Relaxed surfaces of MgZn3O4 (Cmcm)

Miller indices refer to the conventional cell with roughly a = 7.9 Å, b = 7.9 Å, c = 6.5 Å. A slab's termination, or an adsorbate's site, needn't be the most stable one. Unless it was free, the lattice is the bulk crystal's, which may come from another functional.

A (110) slab (4 Mg, 16 O and 12 Zn atoms), relaxed in r2SCAN:
32
Lattice="5.5076 0 0 0 6.5069 0 0 0 23.3468" pbc="T T F"
O 1.729 3.266 7.298
O 1.729 6.494 7.298
Zn 3.548 0.002 7.556
Zn 3.548 3.251 7.556
Zn 0.978 1.627 7.843
Mg 0.931 4.88 7.904
O 4.471 4.88 7.934
O 4.474 1.627 7.962
O 1.006 4.88 9.938
O 1.01 1.627 9.967
Mg 4.577 1.627 9.97
Zn 4.545 4.88 10.022
Zn 1.776 0.001 10.651
O 3.769 0.012 10.661
O 3.769 3.242 10.661
Zn 1.776 3.253 10.651
O 1.746 3.265 12.686
Zn 3.739 3.254 12.695
O 1.746 6.495 12.686
Zn 3.739 6.506 12.695
Zn 0.97 1.627 13.325
O 4.509 1.627 13.409
Mg 0.938 4.88 13.377
O 4.505 4.88 13.379
O 1.045 1.627 15.412
Mg 4.585 1.627 15.442
O 1.042 4.88 15.384
Zn 4.537 4.88 15.504
Zn 1.967 3.256 15.791
Zn 1.967 6.504 15.791
O 3.786 0.012 16.049
O 3.786 3.241 16.049
